Relaxed surfaces of CsLiAl2S2Te2 (C2/m)

Miller indices refer to the conventional cell with roughly a = 20.0 Å, b = 6.1 Å, c = 7.9 Å, beta = 98.5°. A slab's termination, or an adsorbate's site, needn't be the most stable one. Unless it was free, the lattice is the bulk crystal's, which may come from another functional.

A (100) slab (8 Al, 4 Cs, 4 Li, 8 S and 8 Te atoms), relaxed in r2SCAN+rVV10:
32
Lattice="6.0669 0 0 0 7.8574 0 0 0 34.5236" pbc="T T F"
Te 0 0.552 8.084
Cs 0 4.529 8.862
Al 1.522 0.648 10.182
Al 4.545 0.648 10.182
Te 3.033 2.748 10.329
S 3.033 6.777 10.319
S 0 0.385 11.879
Li 1.542 6.333 12.262
Li 4.525 6.333 12.262
S 0 4.376 12.641
S 3.033 5.873 14.167
Al 1.525 4.159 14.336
Al 4.542 4.159 14.336
Te 3.033 2.055 14.406
Cs 0 0.33 15.971
Te 0 4.366 16.432
Te 3.033 6.885 18.092
Cs 3.033 3.063 18.552
Te 0 1.338 20.118
Al 1.509 7.091 20.187
Al 4.558 7.091 20.187
S 0 5.378 20.357
S 3.033 6.875 21.883
Li 1.492 4.917 22.262
Li 4.575 4.917 22.262
S 3.033 3.008 22.644
Te 0 0.645 24.195
S 0 4.474 24.204
Al 1.511 2.745 24.342
Al 4.556 2.745 24.342
Cs 3.033 6.722 25.661
Te 3.033 2.841 26.439

A (001) slab (8 Al, 4 Cs, 4 Li, 8 S and 8 Te atoms), relaxed in r2SCAN+rVV10:
32
Lattice="6.0669 0 0 3.0335 10.0161 0 0 0 32.081" pbc="T T F"
Te 3.033 8.661 8.195
Cs 3.033 4.745 9.715
S 3.033 0.59 10.311
Al 4.539 8.883 10.265
Al 7.595 8.883 10.265
Te 6.067 6.839 10.8
S 3.033 9.225 11.971
Li 1.507 1.126 12.205
Li 4.56 1.126 12.205
S 6.067 3.08 12.326
Te 3.033 5.537 13.474
Al 1.513 3.496 13.999
Al 4.554 3.496 13.999
S 3.033 1.787 14.069
Cs 6.067 7.823 14.515
Te 3.033 9.667 16.009
Te 6.067 3.851 16.072
Cs 3.033 5.696 17.566
S 3.033 1.715 18.012
Al 1.513 0.005 18.082
Al 4.554 0.005 18.082
Te 6.067 7.981 18.607
S 6.067 0.422 19.755
Li 1.507 2.376 19.876
Li 4.56 2.376 19.876
S 6.067 4.293 20.11
Te 3.033 6.679 21.281
S 3.033 2.912 21.77
Al 1.506 4.635 21.816
Al 4.561 4.635 21.816
Cs 6.067 8.773 22.366
Te 6.067 4.857 23.886

A (201) slab (8 Al, 4 Cs, 4 Li, 8 S and 8 Te atoms), relaxed in r2SCAN+rVV10:
32
Lattice="6.0669 0 0 3.0335 13.6178 0 0 0 25.8529" pbc="T T F"
Te 6.067 6.373 8.301
Cs 3.033 3.888 8.405
Te 6.067 1.559 8.602
S 3.033 9.12 8.834
S 6.067 12.506 8.989
Al 4.555 7.783 9.872
Al 7.579 7.783 9.872
Li 4.555 10.792 9.89
Li 7.579 10.792 9.89
Al 1.522 0.127 10.153
Al 4.545 0.127 10.153
S 6.067 9.105 10.967
S 3.033 12.357 11.151
Te 3.033 6.382 11.461
Te 3.033 1.559 11.709
Cs 6.067 3.868 12.06
Cs 3.033 9.475 13.793
Te 6.067 11.784 14.144
Te 6.067 6.962 14.392
S 6.067 0.986 14.702
S 3.033 4.238 14.886
Al 4.555 13.217 15.7
Al 7.579 13.217 15.7
Li 1.522 2.552 15.963
Li 4.545 2.552 15.963
Al 1.521 5.561 15.981
Al 4.546 5.561 15.981
S 3.033 0.837 16.864
S 6.067 4.223 17.019
Te 3.033 11.784 17.251
Cs 6.067 9.456 17.448
Te 3.033 6.97 17.552

A (510) slab (16 Al, 8 Cs, 8 Li, 16 S and 16 Te atoms), relaxed in r2SCAN+rVV10 with the first 30 atoms held:
64
Lattice="7.8574 0 0 -1.488 18.1151 0 0 0 28.0467" pbc="T T F"
Li 4.881 4.495 11.527
Al 2.67 8.121 11.57
S 6.841 3.034 12.092
Cs 6.694 10.298 12.119
Te 5.421 13.995 12.233
S 4.385 6.787 12.29
Te -0.147 17.67 12.312
Te 0.564 6.87 12.418
S 3.89 17.753 12.439
Te 2.854 10.544 12.496
S 2.922 3.39 12.637
Cs 1.581 14.241 12.61
Li 4.881 1.93 13.202
Al 2.67 5.59 13.222
Al 5.604 16.419 13.16
Al 5.604 13.869 14.825
Li 3.393 17.53 14.844
Al 2.67 3.041 14.887
Cs 6.694 5.218 15.437
S 5.353 16.07 15.41
S 4.385 1.707 15.608
Te 5.421 8.915 15.55
Te -0.147 12.59 15.629
Te 0.564 1.79 15.735
Te 2.854 5.464 15.814
S 3.89 12.673 15.756
Cs 1.581 9.162 15.927
S 1.434 16.425 15.954
Al 5.604 11.339 16.477
Li 3.393 14.965 16.52
Li 4.981 9.518 8.359
Te 2.864 15.739 8.537
Al 2.717 13.307 8.653
Te 7.081 1.031 8.892
S 4.374 11.832 8.945
Cs -1.159 15.385 8.86
Te 0.593 11.941 9.028
Te 1.587 4.747 9.064
S 5.748 4.929 9.314
S 6.783 8.36 9.262
S 2.835 8.461 9.328
Cs 3.244 1.246 9.442
Al -0.333 6.364 9.598
Li 4.797 7.081 9.813
Al 7.327 3.423 9.855
Al 2.675 10.647 9.897
Al 7.099 0.847 11.497
Al 2.664 0.498 16.55
Al 5.6 8.813 18.15
Li 3.478 12.379 18.234
Al 0.948 16.037 18.192
Al 0.75 13.095 18.449
Cs 6.518 0.099 18.605
S 5.44 10.999 18.719
S 2.527 14.531 18.732
S 1.492 11.1 18.784
Te -0.175 7.518 19.019
Te -1.17 14.713 18.983
S 3.901 7.627 19.102
Te 2.681 0.314 19.155
Cs 1.577 4.075 19.187
Al 5.558 6.153 19.394
Te 5.41 3.721 19.509
Li 3.294 9.942 19.688

A (31-1) slab (12 Al, 6 Cs, 6 Li, 12 S and 12 Te atoms), relaxed in r2SCAN+rVV10 with the first 16 atoms held:
48
Lattice="9.927 0 0 3.1875 11.7354 0 0 0 27.0282" pbc="T T F"
S 2.118 6.585 12.243
Al 9.765 6.771 12.301
Te 8.98 9.251 12.286
Cs 2.931 0.172 12.52
Li 3.429 4.513 12.511
Al 7.046 2.238 12.693
S 5.916 4.231 12.673
Te 9.636 2.265 12.784
Te 5.314 8.036 14.244
Al 7.904 8.064 14.335
S 9.034 6.071 14.355
Li 1.594 5.788 14.517
Cs 12.019 10.129 14.508
Te 5.97 1.051 14.742
Al 5.185 3.53 14.728
S 2.904 3.716 14.785
Te 2.628 6.663 8.077
S 5.93 4.24 8.323
Te 6.53 11.144 8.4
Li 7.355 2.415 8.618
Al 3.859 4.545 8.575
Cs 9.711 9.239 8.565
S 9.67 1.625 8.67
Al 4.196 11.555 8.933
Te 8.995 5.51 10.171
S 2.814 3.559 10.284
Al 1.63 5.53 10.251
Cs 5.778 7.608 10.375
Li 5.389 3.269 10.476
Al 8.875 0.943 10.686
S 6.615 1.182 10.707
Te 2.894 10.169 10.677
S 8.335 9.119 16.321
Al 6.075 9.359 16.342
Te 2.129 0.132 16.352
Li 9.561 7.032 16.552
Cs 9.172 2.694 16.653
S 2.209 6.743 16.744
Al 3.393 4.771 16.778
Te 5.954 4.791 16.857
Al 4.014 10.482 18.096
Li 7.595 7.887 18.41
S 5.279 8.676 18.358
Cs 5.239 1.063 18.463
Al 11.091 5.756 18.453
Te 11.608 10.893 18.628
S 9.02 6.061 18.705
Te 2.395 3.638 18.952

A (11-2) slab (16 Al, 8 Cs, 8 Li, 16 S and 16 Te atoms), relaxed in r2SCAN+rVV10 with the first 32 atoms held:
64
Lattice="10.4654 0 0 4.6343 13.6928 0 0 0 28.495" pbc="T T F"
Al 3.304 2.357 11.485
Li 4.84 13.16 11.785
S 2.503 0.305 12.107
Al 12.196 10.237 12.061
Te 4.948 7.046 12.192
Cs 7.611 9.825 12.325
Te 5.708 2.787 12.381
S 2.107 3.967 12.591
S 3.81 11.027 12.609
Te 10.675 12.206 12.819
Cs 8.771 5.169 12.875
Te 11.434 7.947 13.008
S 9.245 0.995 13.093
Al 4.187 4.756 13.139
Li 1.077 1.834 13.416
Al 13.078 12.637 13.715
Al 5.062 7.138 14.78
Li 1.965 4.248 15.08
Al 9.32 1.325 15.356
S 4.262 5.086 15.402
Te 6.707 11.827 15.487
Cs 4.735 0.913 15.62
Te 7.466 7.568 15.676
S 0.934 2.115 15.904
S 3.866 8.748 15.886
Te 7.799 3.295 16.114
Cs 10.53 9.95 16.17
Te 13.192 12.728 16.303
S 11.004 5.776 16.388
Al 5.945 9.537 16.434
Li 2.835 6.615 16.711
Al 10.203 3.725 17.01
Li 3.075 8.378 8.609
Al 6.234 11.017 8.71
S 5.303 9.112 8.788
Te 3.247 2.247 8.898
Te 8.627 11.668 8.965
Cs 5.926 5.152 9.077
Al 10.407 5.445 9.127
Te 9.448 3.209 9.281
S 12.48 6.28 9.326
S 5.029 12.799 9.314
Te 8.923 7.523 9.44
Cs 7.055 0.38 9.614
S 12.122 9.958 9.804
Al 7.124 13.669 9.819
Li 3.956 10.57 10.209
Al 11.3 7.91 10.407
Al 6.841 11.864 18.088
Li 3.719 9.205 18.286
Al 11.017 6.105 18.676
S 6.019 9.816 18.691
Cs 6.452 5.701 18.881
Te 9.218 12.252 19.055
Te 4.059 2.872 19.214
S 2.647 6.975 19.181
S 5.661 13.494 19.169
Al 3.1 0.637 19.368
Cs 7.58 0.93 19.418
Te 9.514 8.107 19.53
Te 10.259 3.835 19.598
S 12.838 10.663 19.707
Al 11.907 8.757 19.785
Li 4.6 11.397 19.886

A (110) slab (12 Al, 6 Cs, 6 Li, 12 S and 12 Te atoms), relaxed in r2SCAN+rVV10:
48
Lattice="7.8574 0 0 -1.488 10.3591 0 0 0 34.8912" pbc="T T F"
Li 5.022 8.356 8.007
S 6.017 6.337 8.198
Te 3.27 10.315 8.366
Cs 4.168 3.656 9.669
Al -0.561 6.066 9.843
Te 0.264 3.717 10.419
Al 3.698 9.756 10.712
S 0.029 7.292 11.592
S 3.905 7.796 11.71
Al 0.542 5.268 12.524
Te 5.279 1.117 12.607
Cs 1.307 0.636 12.835
Li 5.892 7.002 12.997
Al 3.743 9.027 13.604
Te 2.713 4.782 13.832
S 6.77 4.884 14.1
S 5.587 8.593 14.888
Te 1.789 8.678 15.256
Al 0.695 4.395 15.432
Li 6.392 6.445 15.963
Cs 4.565 2.398 16.177
Te 0.567 1.951 16.344
Al 4.028 8.272 16.523
S 0.481 5.585 17.383
S 4.401 6.25 17.508
Al 0.853 3.563 18.368
Te 4.315 9.885 18.547
Cs 0.317 9.437 18.715
Li 6.346 5.391 18.928
Al 4.187 7.44 19.459
Te 3.092 3.157 19.635
S 7.152 3.242 20.003
S 5.969 6.951 20.791
Te 2.169 7.053 21.059
Al 1.139 2.808 21.287
Li 6.847 4.833 21.894
Cs 5.062 0.841 22.056
Te 1.09 0.359 22.285
Al 4.34 6.568 22.367
S 0.976 4.039 23.181
S 4.853 4.543 23.299
Al 1.183 2.079 24.179
Te 4.617 8.119 24.472
Al 5.443 5.769 25.049
Cs 0.713 8.18 25.222
Te 1.611 1.521 26.525
S 6.721 5.498 26.693
Li -0.141 3.48 26.884

A (110) slab (16 Al, 8 Cs, 8 Li, 16 S and 16 Te atoms), relaxed in r2SCAN+rVV10:
64
Lattice="7.8574 0 0 -1.488 10.3591 0 0 0 40.6922" pbc="T T F"
Li 4.933 8.336 8.025
S 5.926 6.314 8.189
Te 3.228 10.336 8.389
Cs 4.081 3.654 9.712
Al -0.639 6.033 9.821
Te 0.178 3.678 10.389
Al 3.642 9.762 10.732
S -0.035 7.254 11.57
S 3.843 7.785 11.702
Al 0.462 5.223 12.497
Te 5.214 1.097 12.65
Cs 1.245 0.587 12.805
Li 5.828 6.976 12.976
Al 3.677 8.995 13.609
Te 2.628 4.72 13.809
S 6.681 4.845 14.064
S 5.518 8.541 14.889
Te 1.715 8.617 15.243
Al 0.6 4.34 15.396
Li 6.314 6.392 15.934
Te 0.444 1.894 16.296
Cs 4.449 2.399 16.262
Al 3.95 8.214 16.514
S 0.391 5.53 17.348
S 4.326 6.185 17.499
Al 0.663 3.492 18.337
Te 4.25 9.823 18.538
Cs 0.234 9.415 18.671
Li 6.279 5.39 18.88
Al 4.114 7.384 19.439
Te 2.816 3.073 19.714
S 6.862 3.189 19.885
S 5.876 6.87 20.807
Te 2.065 6.985 20.978
Al 0.768 2.675 21.253
Li 6.46 4.668 21.812
Cs 4.647 0.643 22.021
Te 0.631 0.235 22.154
Al 4.219 6.567 22.356
S 0.555 3.874 23.193
S 4.49 4.528 23.344
Al 0.931 1.844 24.179
Cs 0.432 7.66 24.43
Te 4.437 8.165 24.397
Li 6.424 3.667 24.758
Al 4.282 5.718 25.296
Te 3.166 1.441 25.449
S 7.22 1.518 25.803
S 6.058 5.213 26.629
Te 2.253 5.338 26.883
Al 1.204 1.063 27.084
Li 6.91 3.082 27.716
Cs 3.636 9.471 27.887
Te -0.333 8.962 28.042
Al 4.419 4.836 28.196
S 1.039 2.274 28.991
S 4.916 2.805 29.122
Al 1.24 0.297 29.96
Te 4.703 6.38 30.303
Al 5.52 4.025 30.871
Cs 0.8 6.404 30.98
Te 0.165 10.081 32.304
S 6.812 3.745 32.503
Li -0.051 1.723 32.667

A (31-2) slab (16 Al, 8 Cs, 8 Li, 16 S and 16 Te atoms), relaxed in r2SCAN+rVV10 with the first 20 atoms held:
64
Lattice="12.1606 0 0 5.0183 12.5681 0 0 0 28.9983" pbc="T T F"
S 13.245 5.715 12.844
Al 14.112 7.835 12.83
Al 8.271 9.581 13.079
S 9.138 11.701 13.064
Li 2.228 3.661 13.719
S 1.321 1.385 14.007
Te 9.73 7.634 13.975
Cs 10.068 3.818 14.357
Te 6.084 9.922 14.444
Al 13.358 10.324 14.369
Cs 5.783 6.027 14.641
Al 7.511 12.089 14.629
Te 14.786 12.49 14.554
Te 6.122 2.21 15.024
S 14.53 8.46 14.992
Li 13.624 6.184 15.279
Al 7.58 0.264 15.919
S 11.731 10.712 15.934
Al 1.739 2.01 16.168
S 2.607 4.13 16.154
Te 5.649 2.472 8.16
Al 4.647 0.239 8.617
Cs 13.403 8.329 8.643
Te 1.879 4.649 8.819
S 10.505 10.85 8.782
Li 9.474 8.763 9.212
Al 3.484 2.828 9.627
S 2.739 0.62 9.724
S 10.527 6.669 9.979
Al 9.788 4.571 10.34
Te 10.886 2.408 10.57
Li 8.97 11.119 10.698
S 7.801 9.001 10.931
Al 2.652 5.291 11.203
Te 7.442 4.985 11.291
Te 4.052 7.494 11.345
Cs 4.577 11.43 11.329
Cs 7.329 1.124 11.557
Al 8.919 7.099 11.551
S 3.87 3.44 11.81
Te 12.642 9.81 11.946
Li 2.984 1.189 12.169
Li 12.867 8.656 16.83
Te 3.21 0.034 17.053
S 11.981 6.405 17.188
Al 6.933 2.746 17.447
Cs 8.522 8.721 17.441
Te 11.799 2.351 17.653
Te 8.409 4.859 17.707
Cs 16.293 10.983 17.67
Al 13.199 4.554 17.796
S 8.05 0.844 18.067
Li 11.899 11.294 18.301
Te 4.965 7.437 18.429
Al 6.063 5.274 18.659
S 5.324 3.176 19.019
S 13.112 9.225 19.274
Al 12.367 7.017 19.372
Li 6.378 1.081 19.786
Te 13.973 5.196 20.179
S 10.365 11.563 20.217
Cs 2.449 1.516 20.356
Al 11.204 9.605 20.381
Te 10.202 7.373 20.838

A (111) slab (20 Al, 10 Cs, 10 Li, 20 S and 20 Te atoms), relaxed in r2SCAN+rVV10:
80
Lattice="9.927 0 0 0.6761 10.4435 0 0 0 39.0248" pbc="T T F"
S 6.839 7.821 8.116
Cs 2.779 4.279 8.679
Li 9.048 8.582 8.931
S 3.143 7.776 9.327
Al 5.246 8.545 9.47
Te 3.913 0.632 9.73
Al 7.413 6.363 9.771
Te 6.374 3.958 9.968
Te 9.911 6.301 10.016
Al 2.579 9.626 10.543
Te 9.37 0.112 10.645
Li 3.669 7.291 11.544
S 6.142 7.501 11.471
Al 5.569 5.296 12.001
S 3.287 5.136 12.298
Cs 9.716 3.605 12.593
Cs 5.882 0.932 12.785
S 2.783 9.077 12.806
Al 10.472 9.358 12.987
Li 2.064 6.874 13.699
S 9.572 7.386 13.781
Al 3.865 4.526 14.41
Te 6.453 4.645 14.359
Te 2.815 2.198 14.84
Te 9.062 0.495 14.947
Te 5.984 8.702 15.405
Al 8.578 8.654 15.391
S 2.743 5.867 15.888
Li 10.175 6.196 15.979
Al 2.023 3.849 16.693
S 9.678 3.955 16.922
Cs 6.12 2.017 17.228
Cs 2.714 9.661 17.188
S 9.054 7.785 17.468
Al 6.779 7.885 17.719
Li 8.518 5.543 18.396
S 6.036 5.841 18.459
Al 0.241 3.125 19.005
Te 2.835 3.107 19.034
Te 9.101 0.787 19.37
Te 6.005 9.445 19.655
Te 2.344 7.125 19.99
Al 4.938 7.106 20.02
S 9.069 4.391 20.566
Li 6.588 4.689 20.629
Al 8.326 2.347 21.305
S 6.052 2.447 21.557
Cs 2.464 0.571 21.837
Cs 8.986 8.215 21.797
S 5.428 6.277 22.103
Al 3.156 6.383 22.332
Li 4.931 4.035 23.046
S 2.435 4.364 23.136
Te 9.122 1.53 23.62
Al 6.528 1.578 23.634
Te 6.044 9.737 24.078
Te 2.363 8.034 24.185
Al 1.314 5.706 24.615
Te 8.653 5.586 24.666
S 5.533 2.846 25.244
Li 3.114 3.358 25.326
Al 4.634 0.874 26.038
S 2.396 1.155 26.219
Cs 9.223 9.3 26.24
Cs 5.39 6.627 26.432
S 1.892 5.096 26.726
Al 9.537 4.936 27.024
Li 1.509 2.941 27.481
S 8.964 2.731 27.554
Te 5.735 10.12 28.38
Al 2.6 0.606 28.482
Te 5.195 3.931 29.009
Te 8.732 6.274 29.056
Al 7.693 3.869 29.253
Te 1.265 9.6 29.294
Al 9.859 1.686 29.555
S 2.035 2.456 29.698
Li 6.058 1.65 30.094
Cs 2.4 5.953 30.346
S 8.267 2.411 30.908

A (42-1) slab (20 Al, 10 Cs, 10 Li, 20 S and 20 Te atoms), relaxed in r2SCAN+rVV10 with the first 28 atoms held:
80
Lattice="12.1606 0 0 5.443 15.4478 0 0 0 28.9223" pbc="T T F"
Al 1.404 1.338 12.321
Al 10.209 9.067 12.33
S 3.031 2.899 12.724
S 9.791 11.223 12.976
Cs 10.493 4.693 13.054
Li 2.652 5.329 13.217
Li 11.446 13.038 13.192
S 4.308 7.144 13.433
Cs 15.766 13.674 13.355
S 5.624 0.02 13.685
Al 7.251 1.581 14.088
Al 3.89 9.299 14.079
Te 11.668 8.153 14.268
Te 6.077 10.662 14.434
Te 12.137 1.502 14.489
Te 6.546 4.011 14.654
Al 2.164 2.864 14.844
Al 10.963 10.582 14.834
S 12.59 12.143 15.238
S 13.906 5.019 15.49
Cs 7.891 13.937 15.567
Li 3.401 6.834 15.705
Li 12.211 14.573 15.731
S 8.424 0.94 15.946
Cs 7.721 7.471 15.869
S 15.183 9.264 16.198
Al 8.005 3.096 16.592
Al 4.649 10.826 16.602
S 2.199 4.191 8.213
Cs 13.375 11.24 8.501
S 9.16 12.307 8.779
Li 12.127 3.851 8.867
Te 9.739 5.147 8.855
Te 16.166 13.648 9.129
Te 4.305 7.598 9.303
Te 4.962 1.058 9.488
Al 2.474 5.861 9.471
Li 2.652 2.549 9.833
Al 9.856 14.007 9.843
Al 9.726 7.29 10.035
Al 5.739 15.019 10.085
S 11.124 9 10.246
Cs 6.337 10.861 10.337
S 12.499 1.778 10.368
Li 10.352 11.339 10.534
Cs 6.371 4.431 10.716
S 11.859 13.422 10.863
S 13.569 6.29 11.359
Al 6.407 0.136 11.516
Al 3.063 7.833 11.611
Te 7.623 14.3 11.762
Te 8.628 1.397 11.868
Te 8.01 7.707 11.911
Te 14.61 10.273 12.145
Te 3.604 1.89 16.777
Te 10.204 4.456 17.012
Te 9.586 10.766 17.054
Te 16.035 13.312 17.16
Al 2.991 4.33 17.311
Al 11.807 12.027 17.407
S 4.645 5.874 17.564
S 11.798 14.189 18.059
Cs 11.843 7.733 18.206
Li 7.862 0.824 18.388
Cs 11.877 1.303 18.585
S 5.716 10.385 18.554
S 7.091 3.164 18.676
Al 5.757 12.592 18.837
Al 8.488 4.873 18.887
Li 3.402 9.614 19.089
Al 13.801 13.604 19.079
Te 13.252 11.105 19.434
Al 3.579 6.303 19.451
Te 1.748 4.565 19.62
Te 7.491 13.963 19.793
Te 8.475 7.017 20.068
Li 6.087 8.312 20.055
S 14.498 15.304 20.144
Cs 4.839 0.923 20.421
S 3.855 7.972 20.71

A (113) slab (20 Al, 10 Cs, 10 Li, 20 S and 20 Te atoms), relaxed in r2SCAN+rVV10:
80
Lattice="10.4654 0 0 -4.1584 19.3834 0 0 0 27.6822" pbc="T T F"
Te -2.796 18.208 8.157
Cs 2.426 2.573 8.326
Te 3.455 6.304 8.599
Li 7.186 9.351 8.658
S 6.751 14.16 8.669
Al -1.739 13.145 8.872
Al 5.766 5.276 9.084
S 4.905 10.079 9.083
S -1.764 11.054 9.237
Te -0.081 14.937 9.426
Al -2.501 15.968 9.404
Te 6.057 2.894 9.525
S 7.021 7.057 9.567
Li 6.428 11.847 9.78
Al 4.963 7.984 9.936
Cs 1.298 18.589 10.231
Te -0.351 4.103 10.48
Cs 0.445 8.091 10.493
Al -3.444 18.573 10.637
Li 5.618 14.617 10.857
S 9.097 0.054 11.079
Te 1.809 11.693 11.074
Al 4.166 10.634 11.174
S 3.377 15.466 11.513
S -3.301 16.463 11.503
Al -0.189 1.884 11.811
Te 2.217 0.886 11.919
S 5.431 12.374 11.982
Al 3.38 13.319 12.339
Li 4.908 17.212 12.261
Cs 3.546 4.496 12.371
Te 4.223 8.328 12.393
Al 9.369 4.56 12.914
Te 8.285 9.488 12.856
Cs -1.168 13.234 12.943
Li 8.031 0.565 13.302
S 7.279 5.433 13.251
Te 0.147 16.906 13.518
Al 2.571 15.95 13.599
S 5.722 1.313 13.813
S 9.457 2.476 13.869
Al 8.45 7.223 14.083
Te 0.409 6.267 14.164
Li 7.148 3.224 14.38
S 3.742 17.739 14.431
Cs 1.724 9.939 14.74
Te 2.735 13.685 14.827
Al 1.652 18.613 14.769
Al 7.641 9.854 15.343
Te 6.798 14.845 15.289
Cs -2.991 18.676 15.311
Li 6.113 5.961 15.421
S 5.59 10.799 15.701
Te 2.496 2.904 15.763
Al 4.903 1.905 15.871
S 3.856 6.709 16.179
S 7.644 7.707 16.169
Al 6.855 12.538 16.508
S 6.082 3.736 16.603
Te -1.253 11.48 16.608
Li 5.403 8.556 16.826
Al 3.999 4.6 17.045
Cs 0.11 15.081 17.19
Te 0.907 19.07 17.202
Cs -0.742 4.583 17.451
Al 6.058 15.189 17.746
Li 4.593 11.326 17.902
S 4 16.115 18.116
Te 9.122 0.896 18.158
Al 3.056 7.204 18.278
Te 0.637 8.236 18.256
S 2.319 12.119 18.445
S 6.116 13.093 18.599
Al 5.255 17.896 18.598
Al 2.294 10.028 18.81
S 4.27 9.013 19.013
Li 3.835 13.821 19.024
Te -2.899 16.869 19.083
Cs 2.288 1.216 19.356
Te 3.351 4.965 19.525

A (51-1) slab (16 Al, 8 Cs, 8 Li, 16 S and 16 Te atoms), relaxed in r2SCAN+rVV10 with the first 26 atoms held:
64
Lattice="9.927 0 0 -0.5203 14.8736 0 0 0 30.5719" pbc="T T F"
Li 4.105 10.405 12.896
S 6.592 10.177 13.128
Cs 3.289 1.478 13.287
Te 5.99 14.267 13.603
Al 7.722 8.265 13.691
Al 8.58 14.317 13.683
Te 0.385 8.316 13.771
Cs 3.607 6.23 14.087
S -0.217 12.406 14.246
Li 2.27 12.178 14.478
Te 6.469 3.61 14.586
S 9.534 1.034 15.271
Al 7.254 1.228 15.276
Al 5.861 10.063 15.296
S 3.581 10.257 15.301
Te 6.646 7.681 15.986
Li 0.397 13.987 16.093
S 2.885 13.759 16.326
Cs 9.508 5.061 16.484
Te 2.802 2.975 16.801
Al 5.393 3.026 16.881
Al 4.014 11.847 16.889
Te 6.605 11.898 16.969
Cs -0.101 9.813 17.285
S 6.522 1.115 17.444
Li 9.009 0.887 17.676
Te 3.22 11.253 8.034
S 6.573 9.02 8.951
Al 4.504 9.391 9.086
Li 8.377 7.854 9.869
S 0.489 6.486 10.031
Cs 6.486 12.566 10.116
Te 4.015 4.146 10.328
Te -0.288 10.61 10.414
Al 2.273 10.726 10.415
Al 1.741 4.835 10.798
Cs 7.386 2.883 10.978
S 3.484 8.861 11.015
Li 5.999 8.579 11.254
Te -0.338 14.843 11.341
S 7.346 6.73 12.044
S 2.752 12.313 12.013
Al 9.596 6.435 12.144
Al 0.466 12.467 12.06
Te 0.461 4.06 12.902
Te 2.726 7.232 17.67
Al 3.519 4.857 18.428
S 5.769 4.561 18.528
Al 2.202 13.697 18.512
S -0.085 13.852 18.559
Te 3.005 11.322 19.231
Li 7.116 2.712 19.318
S 9.63 2.431 19.557
Cs 5.729 8.408 19.594
Al 1.447 6.456 19.774
Al 0.915 0.566 20.157
Te 3.475 0.681 20.158
Te 9.099 7.145 20.244
S 2.699 4.805 20.541
Cs 6.108 13.599 20.456
Li 4.738 3.437 20.703
Al 8.61 1.901 21.486
S 6.542 2.271 21.621
Te 9.895 0.038 22.538

A (51-2) slab (20 Al, 10 Cs, 10 Li, 20 S and 20 Te atoms), relaxed in r2SCAN+rVV10 with the first 32 atoms held:
80
Lattice="12.1606 0 0 -1.0887 14.4147 0 0 0 31.9934" pbc="T T F"
S 11.076 10.793 13.487
Te 4.564 9.11 13.577
Cs 4.694 1.92 13.776
Li 0.375 1.292 13.97
Al 2.376 7.763 13.987
Al 9.449 9.252 13.96
S 2.795 5.589 14.565
Te 2.431 12.751 14.551
Te 10.155 6.885 14.749
S 9.791 14.047 14.735
Li 1.139 3.929 15.33
Al 3.136 10.384 15.339
Al 10.209 11.872 15.312
Cs 8.98 3.301 15.524
Te 8.022 10.526 15.722
S 1.509 8.843 15.812
S 1.518 1.6 16.181
Te 6.077 14.331 16.271
Cs 6.208 7.141 16.47
Al 12.052 0.059 16.654
Li 1.888 6.514 16.663
Al 3.89 12.985 16.681
Te 5.033 3.557 17.245
S 4.308 10.81 17.258
S 0.232 4.854 17.429
Te -0.493 12.107 17.442
Al 5.738 1.191 18.033
Al 0.651 2.679 18.006
Li 2.652 9.15 18.024
Cs 10.493 8.522 18.217
Te 10.624 1.332 18.416
S 3.022 14.064 18.506
Te 0.372 13.269 7.979
Al 10.929 11.652 8.964
Te 11.388 2.394 9.223
S 11.178 9.588 9.345
Al 0.017 0.064 9.834
Cs 4.713 7.071 10.249
S 9.566 12.775 10.345
Li 10.445 7.691 10.536
Te 3.07 3.772 10.865
S 9.499 5.453 10.921
Al 0.794 2.544 11.231
Cs 1.771 11.186 11.214
Li 9.985 10.446 11.257
Al 8.113 3.911 11.69
S 1.228 0.343 11.79
Te 1.037 7.463 11.776
Te 8.145 1.498 11.956
S 8.385 8.806 11.991
Al 1.696 5.075 12.619
Al 8.638 6.64 12.646
Li 10.639 13.175 12.581
Cs 6.524 12.45 12.864
S 0.03 3.609 13.135
Te 6.44 5.317 13.09
Te 8.747 5.126 18.903
S 2.997 6.834 18.858
Cs 7.575 12.407 19.129
Al 6.549 3.802 19.347
Al 1.33 5.368 19.374
Li 3.46 11.682 19.412
S 6.802 1.637 20.002
Te 7.043 8.944 20.038
Te 1.99 2.979 20.218
S 1.799 10.1 20.203
Al 7.074 6.531 20.303
Li 4.114 14.411 20.737
Al 2.233 7.899 20.763
Cs 0.167 13.671 20.78
S 5.689 4.99 21.072
Te -0.044 6.671 21.128
Li 4.743 2.751 21.457
S 4.533 12.082 21.648
Cs 10.474 3.371 21.745
Al 3.01 10.378 22.159
S 4.009 0.855 22.648
Te 3.8 8.048 22.771
Al 3.17 13.205 23.029
Te 1.566 11.588 24.014
